Relaxed structures from a DFT study of interstitial O near the interface of amorphous HfO2 on amorphous SiO2

They can include metastable forms and reference structures, such as a clean host or a free molecule. Learned potentials proposed many of the starting structures, and made any amorphous part.

A periodic cell (Hf80O301Si70, charge +2), relaxed in HSE06:
451
Lattice="11 11 0 -11 11 0 0 0 24.3671" pbc="T T T"
O 6.918 14.555 0.109
Hf -3.103 7.257 0.209
Hf -7.661 10.767 0.174
Hf 3.384 11.037 0.175
Si -2.869 13.186 0.151
Si 7.972 13.321 0.191
O -5.492 16.386 0.29
Hf -2.956 18.338 0.319
O 1.238 3.295 0.537
O 1.228 14.299 0.551
O 0.863 19.803 0.683
Hf -6.73 7.568 0.83
Hf 4.297 7.82 0.9
O 1.036 8.691 0.89
O -3.838 12.093 0.871
O 7.03 12.171 0.922
O -1.721 2.76 1.085
Hf -0.463 4.604 1.137
O -1.65 13.727 1.092
O 6.26 7.937 1.182
O -4.839 8.034 1.22
O 1.719 11.444 1.226
Hf -0.416 15.594 1.175
O -9.293 11.368 1.252
O -2.044 8.572 1.426
O -1.965 19.621 1.425
O -2.324 5.734 1.5
Hf -3.719 10.022 1.485
Hf 7.336 10.115 1.529
Hf -0.056 10.523 1.546
O -2.356 16.732 1.488
Hf -0.077 21.515 1.482
O 3.518 9.438 1.743
O -7.513 9.312 1.801
O -6.957 11.923 1.82
O 4.068 11.995 1.83
O 9.036 11.1 2.022
O -1.939 11.047 2.058
Hf -8.668 13.174 2.054
Hf 2.338 13.258 2.093
O 0.629 5.855 2.238
O 3.437 6.721 2.316
O 0.603 16.879 2.291
O 3.422 17.716 2.445
O -6.836 14.411 2.499
O 4.155 14.428 2.553
Hf -5.343 12.943 2.728
Hf 5.676 12.992 2.75
O 0.134 1.302 2.921
O -5.157 10.809 2.933
O 5.846 10.808 2.924
O 0.132 12.28 2.944
O -3.622 13.997 2.927
O 7.39 14.013 2.991
O 0.193 20.166 3.046
Hf -1.761 1.88 3.141
Hf 1.545 7.655 3.075
O 0.152 9.208 3.094
Hf -1.781 12.841 3.142
O -1.173 4.094 3.225
O -1.186 15.097 3.231
Hf 1.614 18.637 3.207
Hf -3.081 4.967 3.296
O -3.511 9.112 3.329
O 7.537 9.132 3.317
Hf -3.098 15.939 3.317
O 1.485 3.433 3.373
Hf -1.7 8.32 3.43
O 1.44 14.457 3.385
Hf -7.259 10.456 3.452
Hf 3.732 10.495 3.483
Hf -1.646 19.322 3.487
Hf 4.015 5.146 3.67
O -4.994 5.52 3.676
Hf 4.035 16.166 3.716
O -5.007 16.52 3.663
O -8.43 12.03 3.871
O 2.567 12.066 3.874
Hf 0.407 4.993 4.292
O -0.084 7.109 4.338
O 2.789 8.77 4.281
Hf 0.372 15.999 4.338
O -2.619 17.683 4.346
O -2.632 6.689 4.364
O -8.23 8.766 4.404
O -2.856 11.595 4.382
O 8.167 11.589 4.369
O -0.071 18.123 4.424
O 2.206 5.991 4.501
O -5.662 12.725 4.628
O 5.333 12.7 4.642
O 2.184 16.987 4.572
Hf -4.344 10.088 4.874
Hf 6.661 10.096 4.873
Hf 1.131 1.949 4.973
Hf 1.11 12.946 4.999
O -0.994 2.303 5.164
O -6.331 10.178 5.192
O 4.664 10.183 5.196
O -1.005 13.298 5.163
O 3.884 3.907 5.283
O -1.747 9.111 5.341
O 3.87 14.901 5.312
O 6.13 8.172 5.449
O -3.323 15.434 5.448
O -1.728 20.101 5.357
O -3.316 4.441 5.466
O 4.465 6.305 5.547
O -4.865 8.167 5.492
O 4.469 17.297 5.57
O -10.71 11.159 5.706
O 0.289 11.157 5.734
O 1.282 3.875 5.776
Hf -4.453 6.226 5.77
O 1.267 14.869 5.794
Hf -4.468 17.233 5.751
O -0.792 5.301 5.987
O -0.816 16.3 6.032
Hf -6.895 8.386 6.133
Hf 4.085 8.378 6.102
Hf -1.808 11.312 6.094
Hf 9.2 11.343 6.093
Hf -1.165 7.291 6.189
Hf -1.158 18.291 6.249
Hf -6.561 13.228 6.351
Hf 4.433 13.229 6.364
Hf -1.854 3.615 6.601
Hf 2.742 5.15 6.559
O -8.578 12.654 6.603
O 2.418 12.655 6.611
Hf -1.872 14.594 6.611
Hf 2.742 16.156 6.589
O -3.713 10.654 6.709
O 7.296 10.661 6.696
O -2.913 6.801 7.08
O 0.458 8.027 7.108
O 8.375 12.847 7.148
O -2.942 17.812 7.073
O 0.469 19.044 7.136
O -2.625 12.829 7.151
O -8.232 9.718 7.341
O 2.761 9.721 7.31
Hf 0.801 10.063 7.294
Hf 0.817 21.084 7.268
O 3.113 7.027 7.39
O 3.148 18.023 7.44
O -6.121 11.579 7.523
O 4.889 11.57 7.517
O -5.082 13.899 7.584
O 5.912 13.898 7.592
O -1.218 10.326 7.79
O 9.798 10.336 7.778
O 3.434 3.69 7.9
O 5.059 8.731 7.856
O -5.932 8.757 7.888
O 3.427 14.691 7.923
O 0.008 3.067 7.987
O 1.265 5.487 8.02
O -5.132 5.789 8.033
O -0.007 14.071 7.986
O 1.256 16.512 8.027
O -5.148 16.786 8.023
Hf -4.242 11.99 8.231
Hf 6.763 11.997 8.233
Hf 1.829 2.252 8.503
O -2.178 4.268 8.486
Hf 1.821 13.251 8.51
O -2.198 15.261 8.49
O -10.119 11.485 8.707
O 0.868 11.486 8.717
Hf 1.672 7.393 8.772
Hf 1.68 18.419 8.796
Hf -6.973 10.345 8.942
Hf 4.026 10.336 8.919
Hf -3.182 6.052 8.968
Hf -3.2 17.05 8.956
Hf -5.883 15.013 9.228
Hf 5.125 15.017 9.238
Hf -0.173 15.643 9.245
Hf -0.165 4.634 9.253
O -1.18 6.5 9.257
Hf -6.089 7.379 9.329
Hf 4.906 7.375 9.324
O -1.203 17.504 9.26
O 0.441 8.941 9.543
O -7.667 12.281 9.5
O 3.329 12.269 9.482
O 3.19 8.478 9.627
O 6.086 10.442 9.569
O -4.911 10.459 9.582
O -2.569 12.148 9.644
O 8.43 12.136 9.644
O 0.432 19.952 9.569
O -7.806 8.488 9.657
O -4.063 7.615 9.794
O 6.93 7.607 9.801
Hf -0.934 10.84 9.756
Hf 10.08 10.823 9.751
O 3.816 5.776 9.889
O 3.832 16.779 9.907
O -5.026 13.22 10.036
O 5.973 13.211 10.036
O -4.119 4.636 10.176
O -4.135 15.647 10.175
O 1.393 3.527 10.27
O 1.388 14.536 10.255
O 1.089 6.262 10.483
O 1.086 17.281 10.497
O -1.928 9.277 10.648
O 9.057 9.272 10.643
Hf -3.027 13.932 10.578
Hf 7.979 13.917 10.589
O -1.149 3.69 10.893
Hf -0.572 7.694 10.882
O -1.153 14.707 10.884
Hf -0.576 18.698 10.901
Hf -3.943 9.36 10.989
Hf 7.048 9.359 10.991
O -7.005 14.634 10.989
O 3.991 14.63 10.991
O -0.177 0.906 11.166
O 3.891 10.575 11.244
O -0.181 11.912 11.174
O -5.871 8.34 11.28
O 5.118 8.331 11.277
O -7.102 10.583 11.264
Hf 2.606 5.062 11.434
Hf -6.798 12.663 11.394
Hf 4.193 12.656 11.379
Hf 2.617 16.071 11.446
Hf 0.287 2.614 11.914
O -2.016 6.638 11.851
Hf 0.281 13.628 11.898
O -1.986 17.655 11.928
O -3.634 10.902 12.136
O 7.343 10.896 12.147
Si -6.801 9.31 12.211
Si 4.18 9.304 12.197
O 2.375 12.884 12.332
O -8.615 12.888 12.352
O -3.145 13.449 12.434
O 7.844 13.438 12.443
O 0.376 7.88 12.565
O 0.373 18.99 12.568
O -3.713 8.204 12.947
O -5.547 12.553 12.896
O 5.43 12.553 12.888
O 1.065 15.376 12.93
O 1.048 4.346 12.983
O 3.514 5.904 12.965
O 7.282 8.215 12.976
O 2.931 8.705 13.021
Si -3.98 12.187 13.036
Si 6.994 12.184 13.043
O 3.518 16.908 12.989
O -8.032 8.705 13.058
Si -2.59 7.036 13.282
Si -2.566 18.087 13.347
O -5.743 9.742 13.396
O 5.225 9.738 13.392
O 0.342 1.913 13.791
Si 1.857 12.433 13.837
O 0.347 12.96 13.783
Si -9.131 12.44 13.86
O -8.973 10.875 14.033
O 1.926 10.858 13.977
O -3.28 5.836 14.101
Si 0.071 7.599 14.114
Si -4.794 8.665 14.13
Si 6.177 8.672 14.137
Si 0.088 18.672 14.114
O -1.316 15.179 14.217
O -3.234 16.902 14.208
O -1.331 4.171 14.282
Si 4.346 6.04 14.333
O -1.534 7.768 14.272
O -1.513 18.86 14.312
Si 0.265 4.568 14.441
O -5.6 7.309 14.388
O 5.371 7.311 14.383
Si -8.646 9.37 14.418
Si 2.286 9.364 14.371
Si 0.274 15.605 14.377
Si 4.354 17.051 14.359
O -3.5 11.9 14.552
O 7.438 11.906 14.57
O -5.898 15.621 14.569
O 5.081 15.618 14.6
O 0.445 17.187 14.589
O 0.46 6.148 14.659
O 0.959 8.656 14.935
O 2.835 13.125 14.893
O -8.2 13.199 14.914
O 1.012 19.673 14.963
Si -2.588 4.783 15.128
Si -2.545 15.756 15.131
O -3.895 9.366 15.273
O 7.052 9.381 15.296
O -7.571 9.334 15.624
O 3.359 9.347 15.574
O -3.76 3.83 15.742
O 3.479 6.28 15.699
Si -3.321 10.843 15.736
Si 7.658 10.852 15.749
O -3.747 14.82 15.721
O 3.518 17.329 15.736
O 0.7 3.895 15.845
O 0.769 14.93 15.753
Si -5.366 14.924 15.937
Si 5.625 14.93 15.969
O -1.801 10.905 16.327
O 9.195 10.92 16.284
O -6.046 13.488 16.27
O 4.965 13.48 16.286
O -1.899 5.543 16.375
Si -7.595 13.04 16.399
Si 3.421 13.015 16.39
O -1.763 16.364 16.407
O 0.303 12.495 16.809
O 0.296 1.452 16.884
O -7.873 11.554 16.934
O -4.248 11.271 16.975
O 6.803 11.274 17.045
O 3.119 11.545 16.964
Si 0.891 2.962 17.146
Si 4.227 6.218 17.138
Si -7.639 9.983 17.102
Si 3.346 9.966 17.061
Si 0.92 14 17.055
O -5.898 15.845 17.182
O 5.105 15.859 17.21
Si 4.266 17.257 17.181
O 5.345 7.368 17.342
O 2.512 13.959 17.342
O 2.495 2.947 17.393
O -5.583 7.377 17.403
Si -0.956 11.7 17.466
Si 9.994 11.678 17.482
O 4.757 9.806 17.744
O -6.27 9.865 17.886
Si -2.006 16.729 17.949
Si -2.014 5.771 17.957
O -8.668 9.136 18.018
O 2.355 9.106 18.01
O -3.325 17.588 18.043
Si -4.828 10.426 18.197
Si 6.157 10.369 18.189
O -1.825 12.855 18.235
O 3.142 6.511 18.303
O -3.255 6.679 18.3
O 9.129 12.826 18.263
O 3.167 17.568 18.327
O 0.179 14.55 18.393
O 0.152 3.469 18.506
O -0.686 6.508 18.495
Si 6.482 7.515 18.474
O 7.017 9.039 18.54
O -0.774 17.584 18.516
Si -4.506 7.584 18.592
O -3.966 9.111 18.571
O 10.365 10.608 18.646
O -0.492 10.682 18.646
O -2.288 4.374 18.708
O -2.256 15.391 18.82
Si 2.638 7.88 19.035
Si -1.259 14.153 19.026
Si -1.342 3.136 19.066
Si 2.612 18.919 19.06
O 5.96 11.262 19.496
O -4.886 11.396 19.463
O 1.308 7.543 19.826
O 1.251 18.565 19.794
O 5.949 7.008 19.929
Si -0.251 7.204 19.878
Si -0.299 18.235 19.904
O -5.101 7.157 20.037
O -1.045 8.592 20.149
Si -0.98 10.198 20.117
Si 9.874 10.209 20.136
O 3.725 8.344 20.174
O -7.361 8.409 20.229
O -1.098 19.601 20.259
O -2.439 10.8 20.442
O 8.384 10.74 20.451
O -1.182 13.879 20.642
O -1.43 2.94 20.688
Si -3.861 11.503 20.678
Si 6.981 11.479 20.703
O -3.674 13.086 20.909
O 7.13 13.061 20.876
Si 4.814 7.468 20.971
O -0.497 6.163 21.099
Si -6.278 7.548 21.071
O -0.534 17.157 21.103
O 10.836 10.908 21.238
O 0.031 10.763 21.265
O 4.017 6.152 21.548
Si -2.438 13.804 21.636
O 3.941 17.25 21.64
Si -2.725 2.877 21.66
O -4.573 10.872 21.963
O 6.272 10.858 22.013
O -3.046 15.286 22.029
O -3.331 4.313 22.087
O 5.58 8.263 22.173
O -5.585 8.428 22.265
O -5.747 15.01 22.419
O 0.951 1.878 22.603
Si 3.947 4.942 22.573
O 2.601 4.093 22.715
Si -0.55 6.586 22.66
Si 0.502 11.197 22.737
Si -10.624 11.344 22.682
O 1.031 12.748 22.69
O 2.458 15.138 22.657
O 5.059 15.155 22.712
Si -0.495 17.566 22.667
O 0.752 18.642 22.716
O 0.587 7.758 22.786
Si 3.768 16.137 22.816
O -1.968 7.199 23.012
Si 6.131 9.585 22.954
Si -4.84 9.681 22.981
O -9.315 10.309 22.984
O -2.195 12.998 23.033
Si -4.286 15.276 23.031
O 1.844 10.182 23.147
O 8.537 13.054 23.052
O -1.91 18.223 23.058
Si -4.467 4.546 23.235
Si 1.957 2.778 23.498
Si 1.953 13.841 23.478
Si 1.517 19.723 23.598
O -0.283 5.374 23.714
O 3.048 7.99 23.728
Si 1.562 8.574 23.733
O -0.294 16.362 23.739
O -4.461 16.824 23.735
O -4.475 6.037 23.787
O -7.875 8.602 23.795
O -3.513 9.28 23.814
O 7.459 9.352 23.851
O -0.475 10.861 23.946
O 10.444 11.051 23.939
O -7.857 12.823 24.025
O 3.22 12.975 24.028
O 4.286 5.76 24.106
O 5.011 9.933 24.083
O -5.752 10.292 24.181
O 3.717 16.914 24.219
O -3.975 14.375 24.301

A periodic cell (Hf80O301Si70, charge +1, net moment 1 μB), relaxed in HSE06:
451
Lattice="11 11 0 -11 11 0 0 0 24.3671" pbc="T T T"
O -3.961 14.66 0.019
O 7.032 14.661 0.064
Hf -2.941 18.339 0.142
Hf -2.992 7.345 0.178
Hf -7.721 10.758 0.203
Hf 3.39 10.83 0.223
Si -3.005 13.347 0.173
Si 8.015 13.37 0.177
O 1.264 3.258 0.518
O 0.792 19.662 0.482
O 4.827 5.374 0.635
O 1.224 14.259 0.56
O 0.981 8.737 0.806
Hf -6.691 7.603 0.879
O 7.073 12.25 0.935
O -3.991 12.252 0.909
Hf 4.386 7.711 1.014
O -1.672 2.802 1.072
O -1.706 13.791 1.074
Hf -0.412 15.599 1.147
Hf -0.427 4.629 1.16
O -4.786 8.005 1.221
O 6.3 8.045 1.24
O -9.448 11.301 1.199
Hf -0.198 21.286 1.248
O 1.745 11.298 1.329
O -2.016 8.686 1.437
O -1.946 19.703 1.378
O -2.275 5.802 1.506
Hf -3.753 10.088 1.485
Hf 7.31 10.108 1.48
Hf -0.118 10.519 1.519
O -2.297 16.81 1.467
O -7.084 11.909 1.849
O -7.612 9.279 1.857
O 3.664 9.371 1.86
O 4.061 11.951 1.861
O -2.015 11.142 1.99
O 9.089 11.136 1.967
Hf -8.829 13.101 2.115
Hf 2.317 13.172 2.07
O 0.645 5.886 2.275
O 0.634 16.856 2.281
O 3.38 6.739 2.424
O -6.845 14.396 2.517
O 4.158 14.409 2.534
O 3.446 17.705 2.463
Hf -5.383 12.96 2.696
Hf 5.688 12.985 2.719
O -5.215 10.811 2.914
O 5.894 10.838 2.941
O 0.102 12.294 2.891
O -3.661 14.019 2.948
O 0.221 20.107 2.938
O 0.218 1.536 2.983
O 7.417 14.022 2.99
Hf -1.728 1.886 3.106
O 0.134 9.2 3.082
Hf -1.802 12.884 3.115
O -1.158 4.129 3.236
Hf 1.551 7.675 3.177
O -1.21 15.117 3.214
Hf -3.122 15.971 3.218
Hf 1.645 18.618 3.216
Hf -3.075 4.976 3.268
O -3.515 9.163 3.321
O 7.576 9.158 3.285
O 1.599 3.543 3.417
Hf -1.719 8.325 3.438
O 1.44 14.428 3.382
Hf -1.64 19.292 3.419
Hf -7.307 10.454 3.488
Hf 3.761 10.523 3.522
O -5.047 16.517 3.627
Hf 3.967 5.097 3.684
O -4.996 5.513 3.654
Hf 4.037 16.128 3.697
O -8.469 12.01 3.936
O 2.554 12.065 3.903
Hf 0.404 5.019 4.329
Hf 0.372 15.984 4.314
O -2.652 17.676 4.303
O -2.663 6.7 4.359
O -0.105 7.125 4.381
O 2.768 8.814 4.363
O -2.857 11.61 4.371
O 8.218 11.594 4.353
O -0.073 18.108 4.404
O -8.253 8.756 4.456
O 2.187 6.033 4.588
O -5.664 12.707 4.629
O 5.324 12.715 4.623
O 2.191 16.969 4.571
Hf 6.706 10.095 4.849
Hf -4.369 10.134 4.864
Hf 1.115 1.999 5.019
Hf 1.109 12.968 4.995
O -1.012 13.319 5.149
O -1.001 2.337 5.196
O -6.353 10.189 5.211
O 4.71 10.192 5.216
O 3.881 3.911 5.324
O -1.75 9.116 5.34
O 3.873 14.903 5.318
O -1.713 20.086 5.309
O 6.145 8.179 5.423
O -3.353 15.437 5.414
O -3.329 4.454 5.453
O -4.868 8.197 5.474
O 4.473 6.311 5.565
O 4.48 17.303 5.569
Hf -4.45 6.253 5.729
O -10.712 11.187 5.713
O 0.279 11.171 5.706
Hf -4.462 17.234 5.689
O 1.273 3.904 5.821
O 1.268 14.877 5.796
O -0.809 5.324 6.021
O -0.826 16.297 6.005
Hf -6.892 8.386 6.142
Hf 4.109 8.387 6.11
Hf -1.812 11.333 6.081
Hf 9.205 11.377 6.096
Hf -1.172 7.318 6.222
Hf -1.163 18.297 6.217
Hf -6.552 13.219 6.351
Hf 4.437 13.227 6.352
Hf -1.887 3.641 6.596
Hf 2.754 5.172 6.597
O -8.571 12.668 6.63
O 2.417 12.656 6.612
Hf -1.916 14.618 6.565
Hf 2.74 16.161 6.58
O -3.716 10.668 6.701
O 7.31 10.678 6.684
O -2.949 17.795 7.046
O -2.936 6.809 7.081
O 0.463 8.054 7.124
O -2.624 12.839 7.149
O 0.457 19.048 7.128
O 8.369 12.866 7.159
O 2.772 9.727 7.318
Hf 0.818 10.094 7.26
Hf 0.813 21.089 7.26
O 3.151 7.039 7.441
O -8.237 9.717 7.357
O 3.149 18.023 7.444
O -6.121 11.578 7.538
O 4.891 11.579 7.521
O -5.082 13.897 7.595
O 5.909 13.906 7.587
O -1.203 10.334 7.775
O 9.798 10.342 7.774
O 3.431 3.703 7.939
O -5.931 8.758 7.899
O 5.075 8.752 7.862
O 3.422 14.698 7.926
O 0.017 3.073 8.016
O 1.264 5.52 8.033
O 0.007 14.062 7.996
O 1.248 16.52 8.016
O -5.149 5.79 8.064
O -5.166 16.779 8.063
Hf -4.238 11.993 8.235
Hf 6.763 12.002 8.23
Hf 1.835 2.259 8.521
O -2.183 4.272 8.499
Hf 1.826 13.26 8.505
O -2.191 15.274 8.457
O -10.115 11.483 8.708
O 0.885 11.479 8.71
Hf 1.672 7.424 8.789
Hf 1.674 18.423 8.789
Hf 4.03 10.348 8.925
Hf -3.206 17.046 8.941
Hf -3.198 6.053 8.97
Hf -6.978 10.346 8.952
Hf -5.882 15.018 9.245
Hf 5.119 15.023 9.235
Hf -0.179 15.643 9.226
Hf -0.164 4.648 9.256
O -1.192 6.513 9.255
Hf -6.096 7.379 9.338
Hf 4.904 7.378 9.312
O -1.208 17.509 9.252
O -7.668 12.282 9.518
O 3.334 12.28 9.488
O 3.191 8.499 9.64
O 0.429 8.951 9.578
O -4.912 10.461 9.591
O 6.094 10.454 9.57
O -2.573 12.135 9.647
O 8.432 12.138 9.645
O 0.428 19.954 9.571
O -7.813 8.489 9.664
Hf -0.917 10.824 9.746
Hf 10.087 10.829 9.748
O -4.068 7.617 9.807
O 6.931 7.613 9.787
O 3.816 5.79 9.927
O 3.818 16.785 9.921
O 5.975 13.218 10.034
O -5.031 13.218 10.052
O -4.123 4.638 10.187
O -4.114 15.636 10.179
O 1.397 3.552 10.292
O 1.387 14.55 10.262
O 1.083 6.279 10.49
O 1.081 17.283 10.489
O 9.062 9.281 10.647
Hf -3.03 13.915 10.591
Hf 7.984 13.924 10.58
O -1.935 9.281 10.656
O -1.15 3.71 10.902
Hf -0.586 7.689 10.893
O -1.163 14.708 10.875
Hf -0.585 18.691 10.89
Hf -3.948 9.364 10.993
Hf 7.05 9.36 10.98
O -7.006 14.644 11.017
O 3.989 14.64 10.996
O -0.179 0.928 11.161
O 3.902 10.587 11.242
O -0.182 11.92 11.157
O -5.878 8.342 11.288
O 5.122 8.337 11.271
O -7.108 10.586 11.274
Hf 2.608 5.083 11.449
Hf -6.805 12.67 11.405
Hf 4.191 12.668 11.38
Hf 2.605 16.074 11.448
Hf 0.285 2.634 11.917
O -2.035 6.634 11.861
Hf 0.274 13.637 11.885
O -2.016 17.652 11.892
Si -6.817 9.307 12.214
Si 4.178 9.307 12.185
O -3.652 10.892 12.163
O 7.337 10.887 12.158
O 2.369 12.893 12.33
O -8.626 12.889 12.365
O -3.149 13.436 12.449
O 7.853 13.433 12.434
O 0.361 7.851 12.58
O 0.357 18.928 12.574
O -5.559 12.557 12.911
O 5.432 12.564 12.887
O 1.047 15.369 12.949
O 1.024 4.366 13.002
O 3.498 5.926 12.999
O -3.729 8.201 12.957
O 7.261 8.206 12.967
O -8.06 8.7 13.043
O 2.91 8.714 12.985
Si 6.994 12.188 13.039
O 3.5 16.891 13.014
Si -3.995 12.183 13.055
Si -2.609 7.031 13.292
Si -2.596 18.063 13.316
O -5.772 9.734 13.413
O 5.21 9.733 13.395
O 0.331 1.939 13.801
Si 1.838 12.438 13.828
O 0.328 12.964 13.773
Si -9.155 12.422 13.861
O -9.064 10.848 14.001
O 1.904 10.862 13.955
O -3.297 5.828 14.11
Si 0.053 7.593 14.13
Si -4.816 8.658 14.134
Si 6.174 8.678 14.137
O -3.274 16.865 14.15
Si 0.063 18.623 14.119
O -1.336 15.17 14.229
O -1.553 7.763 14.282
Si 2.267 9.367 14.338
O -1.541 18.807 14.3
O -1.342 4.18 14.362
Si 4.333 6.059 14.366
O -5.615 7.296 14.385
O 5.37 7.323 14.429
Si -8.698 9.355 14.397
Si 0.257 15.575 14.401
Si 4.345 17.034 14.376
Si 0.258 4.573 14.468
O -3.536 11.9 14.579
O 7.427 11.922 14.572
O -5.92 15.633 14.585
O 5.069 15.598 14.621
O 0.435 17.154 14.63
O 0.442 6.153 14.706
O 0.946 8.665 14.926
O -8.188 13.114 14.929
O 2.806 13.129 14.894
O 0.977 19.643 14.959
Si -2.577 15.759 15.112
Si -2.616 4.801 15.171
O -3.927 9.361 15.283
O 7.071 9.393 15.277
O 3.358 9.342 15.521
O -7.62 9.343 15.598
O 3.473 6.292 15.738
Si 7.713 10.851 15.721
O -3.762 14.816 15.714
O -3.776 3.821 15.769
Si -3.349 10.834 15.752
O 0.717 14.897 15.791
O 3.538 17.319 15.77
O 0.74 3.892 15.852
Si -5.373 14.925 15.94
Si 5.604 14.889 15.983
O 9.278 10.926 16.168
O -6.014 13.471 16.247
O -1.823 10.882 16.318
O 4.944 13.431 16.279
O -1.99 5.613 16.42
Si -7.549 13 16.402
Si 3.389 12.994 16.391
O -1.845 16.421 16.387
O 0.381 1.42 16.846
O 0.278 12.455 16.833
O 3.07 11.521 16.944
Si 3.373 9.954 17.008
O -4.255 11.249 17.015
O -7.77 11.532 16.999
Si 0.953 2.935 17.13
Si -7.622 9.945 17.093
O 6.956 11.25 17.081
Si 0.885 13.961 17.09
Si 4.189 6.188 17.192
O -5.914 15.828 17.196
O 5.062 15.779 17.24
Si 4.308 17.222 17.201
O 2.555 2.932 17.379
O -5.455 7.252 17.381
Si 10.066 11.636 17.404
O 2.483 13.931 17.355
O 5.27 7.353 17.486
Si -0.995 11.668 17.475
O 4.83 9.86 17.594
O -6.227 9.7 17.806
Si -2.073 16.705 17.947
Si -2.005 5.739 18.02
O -8.665 9.141 18.025
O 2.422 9.072 17.968
O -3.401 17.538 18.131
Si -4.832 10.341 18.195
Si 6.202 10.361 18.17
O -1.869 12.819 18.235
O 9.222 12.772 18.223
O 3.074 6.45 18.342
O 0.145 14.489 18.439
O 3.244 17.6 18.355
O 0.234 3.421 18.503
O -0.669 6.484 18.531
O -3.914 9.056 18.538
O 10.397 10.515 18.528
O -0.827 17.545 18.496
O -3.222 6.589 18.55
Si -4.473 7.537 18.633
Si 6.439 7.493 18.585
O 6.992 9.009 18.59
O -2.214 4.293 18.685
O -0.57 10.641 18.659
O -2.3 15.342 18.774
Si -1.257 3.069 19.049
Si 2.631 7.869 19.03
Si -1.315 14.11 19.049
Si 2.609 18.922 19.068
O -4.995 11.256 19.494
O 5.97 11.263 19.468
O 1.226 18.508 19.712
O 1.275 7.633 19.814
Si -0.266 7.228 19.901
Si -0.321 18.194 19.871
Si 9.909 10.174 20.035
O 5.944 7.038 20.073
O -5.164 7.209 20.054
Si -1.07 10.197 20.139
O 3.715 8.353 20.155
O -1.097 8.587 20.192
O -1.099 19.574 20.217
O -7.434 8.431 20.287
O 8.436 10.751 20.344
O -2.546 10.762 20.463
Si 7.04 11.493 20.635
O -1.325 2.871 20.668
Si -3.962 11.49 20.692
O -1.305 13.851 20.662
O -3.781 13.079 20.823
O 7.22 13.073 20.794
O -0.459 6.201 21.144
Si 4.772 7.54 21.058
Si -6.32 7.585 21.107
O -0.54 17.131 21.082
O -0.081 21.887 21.085
O -0.069 10.813 21.264
Si -2.638 2.85 21.621
Si -2.606 13.829 21.627
O 3.931 6.259 21.67
O 3.934 17.271 21.685
O -3.208 4.31 21.997
O -4.664 10.94 22.026
O 6.381 10.911 21.976
O -3.139 15.315 21.984
O 5.433 8.451 22.231
O -5.609 8.477 22.28
O 0.927 1.826 22.578
O 2.585 4.015 22.648
Si 3.879 4.956 22.588
Si -10.604 11.277 22.565
O 1.018 12.821 22.624
O -5.744 15.171 22.556
Si -0.334 17.534 22.638
O 1.033 18.461 22.57
Si -0.355 6.603 22.707
Si 0.458 11.284 22.706
O 5.189 15.215 22.669
O 0.997 7.547 22.784
O 2.585 15.109 22.755
O -9.298 10.246 22.896
Si 3.868 16.141 22.855
Si -4.882 9.719 23.023
Si 6.176 9.698 22.976
O -2.42 13.033 23.042
O 8.564 13.055 23.038
Si -4.322 4.61 23.146
O 1.774 10.253 23.07
Si -4.262 15.61 23.108
O -1.578 18.399 23.137
O -1.619 7.443 23.168
Si 1.953 2.713 23.467
Si 1.983 13.802 23.502
O -4.253 17.143 23.532
Si 1.594 19.645 23.475
O -4.235 6.13 23.587
O -0.232 5.338 23.716
Si 1.633 8.67 23.712
O 10.389 10.932 23.746
O -0.223 16.301 23.689
O -7.823 8.615 23.817
O -3.519 9.332 23.808
O 7.528 9.309 23.771
O 3.241 8.528 23.893
O -0.491 10.993 23.946
O -7.869 12.722 23.933
O 3.147 12.83 24.088
O 3.892 5.8 24.167
O 5.3 10.263 24.227
O -5.765 10.261 24.286
O 3.904 16.923 24.26
